Relaxed structures from a DFT study of Zn on Hf's site near the interface of amorphous HfO2 on amorphous InGaZn4O7

They can include metastable forms and reference structures, such as a clean host or a free molecule. Learned potentials proposed many of the starting structures, and made any amorphous part.

A periodic cell (Ga11Hf39In11O157Zn45, net moment 2 μB), relaxed in r2SCAN:
263
Lattice="11 0 0 0 11 0 0 0 26.5684" pbc="T T T"
O 4.398 8.622 0.149
O 10.958 7.12 0.554
O 2.96 6.486 0.674
In 1.465 2.519 0.847
O 6.783 8.969 0.916
O 9.726 9.496 0.868
Zn 7.349 7.107 1.115
Zn 0.164 10.785 1.052
O 6.183 5.548 1.322
Zn 5.905 1.798 1.441
O 1.301 4.481 1.482
Zn 2.871 8.369 1.466
O 1.873 9.966 1.475
O 5.179 10.983 1.519
In 7.999 10.508 1.591
O 10.853 1.575 2.023
Zn 4.432 6.005 1.979
Zn 3.334 0.065 2.144
Zn 10.159 7.923 2.179
O 7.798 1.442 2.311
O 2.627 1.86 2.474
Zn 5.549 9.141 2.504
O 5.385 3.253 2.576
O 8.893 4.122 2.693
Zn 6.919 4.364 2.71
Ga 9.296 2.358 2.785
O 8.422 7.255 2.788
O 4.256 7.797 2.882
Zn 1.471 5.172 3.231
O 3.453 5.42 3.623
O 7.053 9.956 3.579
Zn 0.985 1.835 3.707
In 3.734 3.209 3.75
O 0.109 6.497 3.651
O 10.261 9.17 3.906
O 3.996 10.573 3.994
In 9.032 5.715 4.133
Zn 5.791 0.232 4.381
O 1.716 3.52 4.446
O 9.956 1.868 4.52
Zn 8.212 8.71 4.492
O 7.077 4.881 4.637
Ga 3.636 7.052 4.599
O 2.194 8.343 4.568
Zn 10.143 10.931 4.732
Ga 0.403 7.947 4.759
O 5.041 2.054 5.029
O 1.268 0.284 5.062
Ga 2.744 10.029 5.153
Zn 6.374 3.354 5.489
O 8.255 7.194 5.684
O 5.044 7.37 5.736
Zn 1.033 4.69 5.923
O 10.03 4.954 5.869
Zn 9.557 3.058 6.111
Zn 6.517 6.132 6.12
O 8.87 10.355 6.088
O 2.365 6.085 6.287
O 6.006 10.832 6.381
Ga 1.182 1.352 6.608
O 0.072 7.909 6.558
O 7.764 2.411 6.735
Zn 4.697 1.306 6.774
Zn 5.365 8.975 6.768
Ga 7.688 0.49 6.932
O 0.465 2.996 6.915
O 5.328 4.483 6.891
O 3.308 9.477 6.864
O 2.86 1.12 7.328
In 9.441 6.566 7.34
Zn 10.212 9.544 7.356
Zn 3.697 5.3 7.486
Zn 1.984 7.658 7.533
O 0.039 0.321 7.632
O 7.581 5.547 8.005
In 6.562 3.661 8.442
O 6.332 8.351 8.397
Ga 2.664 10.46 8.417
O 5.214 2.014 8.528
O 7.678 0.279 8.744
Zn 0.602 3.855 8.718
O 10.63 5.526 8.736
O 9.397 8.377 8.74
O 1.417 9.11 8.757
O 2.571 4.15 8.905
O 3.493 6.918 8.865
Zn 3.303 2.364 9.202
Ga 0.174 0.915 9.38
Zn 4.616 8.395 9.498
O 4.144 10.276 9.613
Zn 5.706 0.544 9.684
O 1.992 0.793 9.703
In 6.711 6.483 9.665
O 10.551 2.57 9.754
In 7.733 9.367 9.792
O 5.329 4.898 10.057
In 10.965 8.914 10.298
O 10.058 10.842 10.325
Zn 8.303 1.376 10.388
O 7.343 3.111 10.428
In 3.277 5.521 10.444
Ga 10.273 5.868 10.482
O 8.42 6.09 10.915
O 6.02 8.047 10.922
O 0.564 7.051 11.012
O 6.936 0.001 11.103
O 4.029 2.098 11.06
Zn 5.547 3.341 11.38
In 3.08 0.07 11.499
O 8.942 8.836 11.497
Zn 8.436 4.22 11.646
Zn 10.834 2.562 11.735
O 10.443 4.486 11.725
O 1.517 9.676 11.826
O 2.305 4.622 12.11
O 3.736 6.886 12.133
Zn 2.061 7.887 12.115
Zn 9.409 10.615 12.205
O 9.124 1.6 12.295
O 1.22 1.45 12.416
Zn 2.692 2.719 12.443
Zn 8.267 7.377 12.555
Ga 5.122 8.045 12.638
O 4.606 9.882 12.588
Zn 6.351 10.82 12.925
Zn 0.604 5.372 13.107
O 5.167 4.033 13.192
O 3.73 0.993 13.518
O 6.508 7.054 13.455
O 8.21 4.098 13.581
Zn 3.543 5.172 13.579
Zn 0.951 10.99 13.695
O 6.563 1.634 13.79
O 1.365 7.147 13.754
Ga 8.316 2.264 13.861
O 9.52 6.665 13.889
O 10.178 9.987 13.867
Zn 6.526 5.104 13.999
Zn 10.714 8.134 14.271
O 7.115 9.6 14.272
O 2.973 3.049 14.38
Hf 4.874 2.318 14.746
O 0.014 4.299 14.661
O 4.482 8.29 14.68
Zn 4.067 10.309 14.672
O 2.12 9.873 14.908
O 9.31 1.45 15.192
Zn 1.214 2.946 15.269
Hf 9.357 5.221 15.326
O 3.129 5.814 15.376
Hf 2.54 7.763 15.363
Hf 8.698 10.322 15.357
O 0.768 1.059 15.497
Hf 6.51 7.837 15.537
O 7.292 5.898 15.644
O 4.78 0.718 16.029
O 5.169 3.839 16.038
O 0.623 7.969 16.118
O 8.441 8.361 16.126
O 8.246 3.741 16.228
O 7.523 0.485 16.542
O 10.229 10.025 16.603
Hf 1.26 10.29 16.861
O 1.984 3.477 16.974
O 5.333 6.58 16.993
O 5.857 9.121 16.998
Hf 3.48 4.784 17.12
O 9.827 6.035 17.125
O 2.879 8.798 17.148
Hf 8.761 2.056 17.237
Hf 6.663 4.723 17.395
Hf 10.093 8.03 17.453
Hf 5.845 0.095 17.681
O 1.95 0.78 17.91
O 10.282 3.539 18.094
Hf 4.455 7.963 18.183
O 10.193 1.04 18.294
O 7.277 2.882 18.337
O 2.993 6.288 18.378
Hf 0.953 2.398 18.506
O 4.925 4.293 18.517
O 0.377 9.385 18.608
O 7.701 5.85 18.75
O 8.778 8.681 18.921
O 7.509 0.314 18.997
O 4.713 9.907 18.961
O 5.098 1.516 19.214
Hf 9.591 5.146 19.207
O 0.274 6.837 19.324
O 2.304 3.81 19.411
Hf 9.368 10.63 19.567
O 5.628 7.449 19.822
Hf 4.204 3.26 20.108
Hf 1.833 5.686 20.157
Hf 7.22 2.009 20.332
Hf 7.664 7.707 20.3
O 8.659 3.659 20.39
Hf 1.072 8.791 20.375
O 0.637 1.997 20.504
O 2.384 10.354 20.522
Hf 4.362 10.982 20.573
O 2.724 7.604 20.689
O 8.993 1.138 20.845
O 10.942 4.693 20.768
O 8.974 6.42 20.96
O 10.873 10.347 21.044
O 5.914 3.429 21.132
O 3.359 1.679 21.208
O 3.639 5.092 21.227
O 8.346 9.526 21.281
O 6.176 0.524 21.428
Hf 10.031 2.757 21.57
Hf 4.696 7.343 21.67
Hf 1.591 0.738 21.838
O 4.704 9.443 21.886
O 10.966 7.988 22.058
O 6.706 7.99 22.162
O 1.413 5.932 22.337
Hf 10.211 5.912 22.507
O 7.873 2.532 22.674
O 5.785 5.884 22.666
Hf 6.582 10.042 22.722
Hf 9.886 9.86 22.843
O 10.851 1.169 22.938
O 1.763 3.268 22.953
Hf 6.567 4.064 22.998
O 1.653 9.737 22.99
O 10.32 3.944 23.216
Hf 2.985 4.694 23.165
O 3.592 7.269 23.376
Hf 1.565 7.725 23.444
O 8.295 5.479 23.471
O 4.644 3.485 23.644
O 8.288 10.875 23.561
O 2.361 1.006 23.792
O 8.856 8.246 23.767
Hf 7.112 7.078 24.101
O 5.736 0.589 24.23
Hf 0.561 2.477 24.482
O 10.984 6.731 24.478
O 6.061 8.887 24.513
Hf 7.777 1.497 24.663
O 10.787 9.679 24.729
Hf 4.072 1.886 24.86
Zn 9.156 4.131 24.919
O 2.483 5.667 24.885
O 7.199 3.566 24.992
Hf 1.847 10.437 25.005
O 9.564 2.089 25.108
O 5.607 6.114 25.269
O 2.161 8.416 25.271
Hf 3.921 7.165 25.49
O 2.41 2.913 25.592
Hf 9.863 8.101 25.644
O 3.672 0.025 25.763
O 0.001 4.106 25.751
O 8.196 7.016 25.915
O 0.826 0.883 26.055
Hf 5.57 10.184 26.071
O 7.304 0.378 26.316
Zn 5.918 4.397 26.279
O 5.122 2.597 26.383
Hf 1.105 5.648 26.417

A periodic cell (Ga11Hf39In11O157Zn45), relaxed in r2SCAN:
263
Lattice="11 0 0 0 11 0 0 0 26.5684" pbc="T T T"
O 4.42 8.601 0.111
O 2.969 6.471 0.628
O 10.979 7.112 0.565
In 1.498 2.53 0.811
O 6.793 8.976 0.909
O 9.73 9.495 0.901
Zn 0.159 10.801 1.02
Zn 7.343 7.11 1.11
O 6.172 5.554 1.319
Zn 5.896 1.799 1.429
O 1.315 4.489 1.447
Zn 2.858 8.375 1.372
O 1.863 9.97 1.462
O 5.172 10.98 1.526
In 8.001 10.525 1.582
Zn 4.411 6.007 1.948
O 10.856 1.597 1.996
Zn 3.323 0.062 2.14
Zn 10.168 7.924 2.186
O 7.791 1.455 2.311
O 2.619 1.867 2.463
Zn 5.548 9.16 2.478
O 5.374 3.251 2.582
O 8.877 4.136 2.691
Zn 6.903 4.367 2.706
Ga 9.296 2.374 2.757
O 8.416 7.265 2.791
O 4.244 7.823 2.829
Zn 1.45 5.182 3.203
O 3.431 5.454 3.616
O 7.039 9.969 3.579
Zn 0.973 1.847 3.692
In 3.712 3.229 3.739
O 0.094 6.502 3.666
O 10.249 9.17 3.929
O 3.967 10.581 4.006
In 9.008 5.72 4.134
Zn 5.766 0.234 4.379
O 1.693 3.538 4.436
Zn 8.19 8.692 4.446
O 9.947 1.883 4.5
Ga 3.655 7.115 4.523
O 7.046 4.894 4.636
O 2.181 8.349 4.592
Zn 10.117 10.946 4.702
Ga 0.391 7.946 4.784
O 5 2.067 5.03
O 1.248 0.308 5.082
Ga 2.715 10.044 5.169
Zn 6.329 3.373 5.488
O 8.224 7.21 5.683
O 5.012 7.403 5.721
Zn 0.988 4.682 5.923
O 9.988 4.961 5.876
Zn 9.516 3.063 6.089
Zn 6.48 6.152 6.111
O 8.859 10.425 6.091
O 2.267 6.069 6.364
O 5.977 10.851 6.39
Ga 1.142 1.353 6.635
O 0.032 7.942 6.582
O 7.728 2.438 6.732
Zn 4.633 1.304 6.758
Zn 5.316 8.998 6.781
Ga 7.652 0.526 6.931
O 0.405 2.989 6.931
O 5.29 4.517 6.891
O 3.279 9.533 6.886
In 9.402 6.575 7.339
Zn 10.136 9.574 7.339
O 2.813 1.161 7.398
Zn 3.649 5.307 7.486
Zn 1.917 7.626 7.586
O 0.083 0.282 7.707
O 7.543 5.567 8.005
In 6.516 3.688 8.443
O 6.282 8.361 8.408
O 5.191 2.034 8.491
Ga 2.623 10.468 8.46
O 7.685 0.292 8.748
Zn 0.57 3.885 8.722
O 10.605 5.565 8.75
O 9.34 8.408 8.736
O 1.448 9.072 8.844
O 2.534 4.157 8.927
O 3.467 6.902 8.894
Zn 3.267 2.368 9.185
Ga 0.193 0.926 9.441
Zn 4.571 8.379 9.518
Zn 5.715 0.564 9.601
O 4.163 10.279 9.591
In 6.657 6.493 9.663
O 1.998 0.789 9.815
O 10.615 2.59 9.824
In 7.659 9.366 9.818
O 5.291 4.906 10.09
In 10.88 8.916 10.259
Zn 8.211 1.397 10.393
O 7.283 3.146 10.425
O 10.101 10.847 10.396
In 3.243 5.492 10.466
Ga 10.23 5.91 10.493
O 8.375 6.141 10.892
O 5.985 8.043 10.948
O 4.005 2.128 11.022
O 0.525 7.108 11.028
O 6.854 0.002 11.086
Zn 5.499 3.359 11.432
In 3.319 0.077 11.502
O 8.875 8.86 11.51
Zn 8.349 4.295 11.647
O 10.374 4.548 11.736
Zn 10.716 2.623 11.8
O 1.632 9.819 11.891
O 3.695 6.906 12.115
Zn 2.035 7.966 12.086
O 9.01 1.608 12.22
O 2.271 4.57 12.181
Zn 9.354 10.635 12.234
Zn 2.67 2.686 12.479
Zn 8.194 7.381 12.569
Ga 5.108 8.038 12.686
O 4.641 9.882 12.651
O 0.957 1.771 12.995
Zn 6.375 10.809 12.952
Zn 0.569 5.405 13.123
O 4.935 3.993 13.24
O 3.605 1.215 13.486
O 8.056 4.101 13.544
Zn 3.498 5.357 13.543
O 6.448 6.972 13.5
Zn 1.009 10.843 13.517
O 1.393 7.197 13.721
O 6.452 1.629 13.763
Ga 8.186 2.267 13.8
O 9.524 6.661 13.816
O 10.225 9.954 13.833
Zn 6.366 4.977 14.187
Zn 10.709 8.105 14.272
O 7.151 9.553 14.252
O 10.976 4.294 14.623
O 4.456 8.326 14.661
Zn 4.033 10.374 14.653
Hf 4.767 2.268 14.79
O 9.266 1.351 14.944
Zn 0.756 2.552 14.87
O 2.069 10.075 14.995
Hf 9.357 5.258 15.303
Hf 8.741 10.262 15.338
O 2.736 2.823 15.352
O 3.087 5.85 15.364
Hf 2.55 7.809 15.377
Hf 6.543 7.791 15.552
O 7.329 5.856 15.715
O 5.347 3.899 15.938
O 4.89 0.664 16.002
O 8.419 3.65 16.136
O 0.634 7.961 16.078
O 8.499 8.297 16.096
O 0.379 1.546 16.456
O 10.253 10.033 16.632
O 7.739 0.423 16.653
O 2.558 3.288 16.74
O 5.216 6.634 16.875
Hf 9.195 1.965 17.012
O 5.96 9.107 17.01
Hf 1.27 10.399 16.955
Hf 3.725 4.968 17.128
O 9.879 6.02 17.092
O 2.912 8.832 17.123
Hf 6.872 4.478 17.407
Hf 10.16 8.007 17.462
Hf 5.985 0.088 17.693
O 10.416 3.548 18.08
O 2.154 0.65 18.154
O 7.516 2.708 18.248
Hf 4.498 8.035 18.163
Hf 1.057 2.293 18.359
O 3.086 6.362 18.426
O 10.178 0.988 18.527
O 5.105 4.285 18.478
O 0.495 9.302 18.599
O 7.765 5.74 18.706
O 8.836 8.614 18.941
O 4.739 9.946 18.927
O 2.391 3.87 19.063
O 7.432 0.139 19.159
O 5.189 1.532 19.175
Hf 9.68 5.113 19.165
O 0.286 6.758 19.253
Hf 9.318 10.585 19.641
O 5.666 7.451 19.804
Hf 4.246 3.245 20.023
Hf 1.857 5.661 20.104
Hf 7.273 1.995 20.29
Hf 7.699 7.672 20.309
O 0.713 2.008 20.446
O 8.72 3.621 20.377
Hf 1.122 8.813 20.413
Hf 4.417 0.01 20.549
O 2.453 10.322 20.628
O 0.008 4.667 20.748
O 2.721 7.552 20.748
O 8.983 1.108 20.932
O 8.996 6.367 20.943
O 10.9 10.335 21.049
O 3.393 1.712 21.123
O 5.944 3.425 21.07
O 3.562 4.915 21.192
O 8.38 9.482 21.33
O 6.176 0.555 21.47
Hf 10.106 2.724 21.508
Hf 4.726 7.381 21.666
Hf 1.628 0.781 21.819
O 4.768 9.445 21.848
O 10.99 7.927 22.038
O 6.741 7.968 22.169
O 1.435 5.867 22.34
Hf 10.228 5.874 22.479
O 5.758 5.873 22.617
O 7.829 2.524 22.706
Hf 6.64 10.037 22.704
O 10.879 1.125 22.944
O 1.713 3.123 22.874
Hf 9.959 9.856 22.881
Hf 6.542 4.05 22.97
O 1.541 9.688 23.014
Hf 2.925 4.56 23.129
O 10.315 3.907 23.184
O 3.637 7.356 23.376
Hf 1.594 7.663 23.432
O 8.302 5.474 23.456
O 4.634 3.439 23.608
O 8.327 10.866 23.574
O 2.475 0.911 23.744
O 8.9 8.236 23.785
Hf 7.146 7.074 24.1
O 5.746 0.582 24.25
Hf 0.511 2.458 24.484
O 0.005 6.714 24.489
O 6.109 8.896 24.501
Hf 7.772 1.502 24.635
O 2.498 5.666 24.812
O 10.768 9.719 24.812
Hf 4.09 1.845 24.851
Zn 9.135 4.137 24.89
O 7.185 3.572 24.991
Hf 1.855 10.41 24.989
O 9.555 2.09 25.125
O 5.637 6.103 25.243
O 2.153 8.393 25.274
Hf 3.95 7.145 25.447
O 2.395 2.924 25.505
O 10.992 4.118 25.719
Hf 9.882 8.096 25.656
O 3.675 0.013 25.793
O 8.209 7.013 25.925
O 0.851 0.897 26.034
Hf 5.585 10.18 26.056
O 7.294 0.398 26.324
Zn 5.921 4.391 26.275
O 5.087 2.61 26.394
Hf 1.113 5.657 26.365

A periodic cell (Ga11Hf39In11O157Zn45, charge +2), relaxed in r2SCAN:
263
Lattice="11 0 0 0 11 0 0 0 26.5684" pbc="T T T"
O 4.382 8.62 0.165
O 10.95 7.115 0.548
O 2.942 6.489 0.689
In 1.44 2.505 0.852
O 6.747 8.943 0.948
O 9.712 9.484 0.862
Zn 0.155 10.768 1.047
Zn 7.342 7.093 1.125
O 6.178 5.535 1.326
Zn 5.925 1.78 1.438
O 1.291 4.466 1.481
Zn 2.862 8.355 1.507
O 1.869 9.956 1.464
O 5.182 10.973 1.516
In 7.992 10.48 1.611
O 10.842 1.553 2.017
Zn 4.42 5.996 1.988
Zn 3.328 0.055 2.132
Zn 10.152 7.908 2.178
O 7.785 1.425 2.307
O 2.624 1.843 2.463
Zn 5.526 9.121 2.55
O 5.384 3.242 2.553
O 8.882 4.106 2.676
Zn 6.918 4.351 2.713
Ga 9.287 2.34 2.782
O 8.412 7.237 2.78
O 4.243 7.77 2.9
Zn 1.464 5.153 3.231
O 3.453 5.385 3.615
O 0.102 6.484 3.632
O 7.051 9.936 3.583
Zn 0.979 1.817 3.707
In 3.725 3.191 3.743
O 10.252 9.148 3.897
O 4.005 10.537 3.969
In 9.041 5.699 4.121
Zn 5.791 0.223 4.375
O 1.709 3.5 4.435
O 9.951 1.847 4.511
O 2.188 8.322 4.55
Zn 8.217 8.715 4.53
O 7.08 4.849 4.623
Ga 3.608 6.999 4.636
Ga 0.402 7.929 4.748
Zn 10.157 10.913 4.72
O 5.037 2.037 5.006
O 1.273 0.265 5.056
Ga 2.747 10.003 5.136
Zn 6.384 3.318 5.489
O 8.247 7.16 5.669
O 5.054 7.342 5.724
Zn 1.041 4.665 5.918
O 10.04 4.936 5.853
Zn 9.565 3.04 6.106
Zn 6.519 6.1 6.114
O 8.874 10.32 6.067
O 2.392 6.071 6.246
O 6.009 10.818 6.366
O 0.076 7.881 6.548
Ga 1.181 1.326 6.609
O 7.771 2.384 6.718
Zn 5.369 8.956 6.74
Zn 4.688 1.282 6.757
O 3.316 9.458 6.844
Ga 7.697 0.464 6.911
O 0.464 2.973 6.906
O 5.339 4.467 6.867
O 2.859 1.099 7.332
In 9.453 6.536 7.328
Zn 10.224 9.524 7.345
Zn 3.702 5.27 7.481
Zn 1.989 7.629 7.527
O 0.049 0.295 7.642
O 7.594 5.509 7.965
In 6.57 3.628 8.426
O 6.344 8.317 8.356
Ga 2.676 10.432 8.408
O 5.218 1.991 8.505
O 7.699 0.249 8.724
Zn 0.601 3.819 8.715
O 10.636 5.495 8.728
O 9.399 8.35 8.716
O 1.432 9.08 8.749
O 2.574 4.119 8.867
O 3.484 6.871 8.854
Zn 3.301 2.336 9.19
Ga 0.205 0.882 9.397
Zn 4.624 8.345 9.444
Zn 5.76 0.508 9.618
In 6.728 6.434 9.625
O 4.188 10.242 9.567
O 2.021 0.75 9.727
O 10.574 2.534 9.771
In 7.727 9.325 9.763
O 5.339 4.858 10.018
In 10.953 8.88 10.264
O 10.087 10.808 10.336
Zn 8.324 1.365 10.362
O 7.359 3.091 10.407
In 3.287 5.447 10.431
Ga 10.275 5.833 10.474
O 8.421 6.055 10.896
O 6.033 7.983 10.868
O 4.024 2.105 11.042
O 0.558 7.034 10.991
O 6.951 10.972 11.084
Zn 5.565 3.312 11.359
In 3.221 0.031 11.461
O 8.928 8.8 11.473
Zn 8.435 4.195 11.65
O 10.444 4.467 11.729
Zn 10.837 2.54 11.757
O 1.594 9.657 11.794
O 2.313 4.527 12.094
O 3.73 6.821 12.119
Zn 2.066 7.83 12.059
Zn 9.318 10.592 12.175
O 9.105 1.582 12.276
Zn 8.248 7.338 12.522
O 4.651 9.779 12.527
O 1.176 1.472 12.553
Zn 2.744 2.611 12.553
Ga 5.138 7.973 12.561
Zn 6.331 10.819 12.907
Zn 0.644 5.306 13.086
O 5.202 3.997 13.166
O 3.804 0.974 13.439
Zn 0.974 10.777 13.416
O 6.488 7.028 13.451
O 8.223 4.09 13.593
Zn 3.554 5.097 13.575
O 1.337 7.134 13.717
O 6.579 1.606 13.808
Ga 8.32 2.251 13.848
O 10.171 9.972 13.822
O 9.483 6.66 13.884
Zn 6.523 5.071 14.026
Zn 10.683 8.11 14.23
O 7.11 9.591 14.259
O 3.007 3.188 14.431
Zn 4.047 10.335 14.572
Hf 4.861 2.297 14.72
O 0.027 4.303 14.683
O 4.462 8.334 14.686
O 2.052 9.934 14.855
O 9.321 1.457 15.18
Hf 9.354 5.224 15.313
O 3.144 5.86 15.35
Hf 2.555 7.762 15.271
Hf 8.69 10.348 15.312
Zn 1.353 3.154 15.386
Hf 6.506 7.85 15.508
O 7.294 5.913 15.655
O 4.758 0.707 16.014
O 5.223 3.844 16.024
O 0.622 8.037 16.091
O 8.432 8.385 16.113
O 8.268 3.756 16.247
O 1.11 1.257 16.479
O 7.526 0.462 16.555
O 10.224 10.06 16.563
Hf 1.229 10.127 16.787
O 5.296 6.552 16.982
O 5.867 9.102 17.005
O 2.024 3.659 17.113
Hf 3.579 4.897 17.107
O 9.829 6.059 17.118
O 2.879 8.766 17.085
Hf 8.768 2.03 17.185
Hf 6.685 4.697 17.386
Hf 10.037 8.039 17.419
O 2.008 0.899 17.649
Hf 5.823 0.083 17.659
O 10.281 3.591 18.108
Hf 4.452 7.969 18.166
O 7.268 2.833 18.302
O 10.141 1.064 18.358
Hf 0.878 2.498 18.518
O 4.937 4.284 18.534
O 3.023 6.308 18.453
O 0.394 9.361 18.566
O 7.691 5.864 18.76
O 8.791 8.664 18.936
O 4.646 9.921 18.927
O 7.444 0.259 19.024
O 5.062 1.517 19.211
Hf 9.568 5.18 19.245
O 0.264 6.831 19.371
O 2.24 3.779 19.547
Hf 9.311 10.636 19.585
O 5.608 7.466 19.82
Hf 4.181 3.263 20.113
Hf 1.814 5.687 20.197
Hf 7.181 1.997 20.282
Hf 7.64 7.7 20.303
O 8.623 3.646 20.375
Hf 1.036 8.784 20.363
O 2.338 10.389 20.445
O 0.578 1.985 20.494
Hf 4.34 10.973 20.569
O 10.896 4.691 20.804
O 2.665 7.621 20.788
O 8.926 1.126 20.874
O 8.932 6.41 21.004
O 10.835 10.335 21.035
O 5.896 3.393 21.149
O 3.338 1.666 21.209
O 3.661 5.13 21.243
O 8.307 9.518 21.291
O 6.147 0.528 21.435
Hf 9.973 2.748 21.587
Hf 4.681 7.315 21.665
Hf 1.563 0.738 21.818
O 4.676 9.433 21.88
O 10.948 7.978 22.056
O 6.678 7.982 22.168
O 1.398 5.905 22.357
Hf 10.204 5.916 22.535
O 7.91 2.545 22.726
O 5.821 5.867 22.664
Hf 6.559 10.035 22.706
Hf 9.871 9.832 22.839
O 10.837 1.168 22.947
O 1.77 3.272 22.973
Hf 6.548 4.037 22.995
O 1.636 9.748 22.954
O 10.326 3.929 23.233
Hf 2.993 4.71 23.181
O 3.598 7.206 23.384
Hf 1.581 7.732 23.401
O 8.299 5.438 23.54
O 8.273 10.846 23.576
O 4.64 3.483 23.656
O 2.362 1.002 23.778
O 8.86 8.202 23.752
Hf 7.096 7.076 24.106
O 5.732 0.597 24.238
Hf 0.567 2.476 24.48
O 0.005 6.735 24.474
O 6.052 8.882 24.516
Hf 7.757 1.451 24.677
O 10.782 9.668 24.719
Hf 4.052 1.873 24.847
Zn 9.136 4.088 24.904
O 2.496 5.631 24.92
O 7.174 3.529 25.019
Hf 1.833 10.434 24.984
O 9.543 2.107 25.134
O 2.182 8.421 25.227
O 5.601 6.107 25.278
Hf 3.903 7.153 25.506
O 2.415 2.885 25.609
Hf 9.866 8.091 25.64
O 3.661 0.024 25.759
O 10.997 4.09 25.75
O 8.172 7.045 25.926
O 0.806 0.873 26.038
Hf 5.549 10.171 26.072
O 7.299 0.34 26.327
Zn 5.909 4.403 26.284
O 5.149 2.594 26.384
Hf 1.095 5.636 26.424
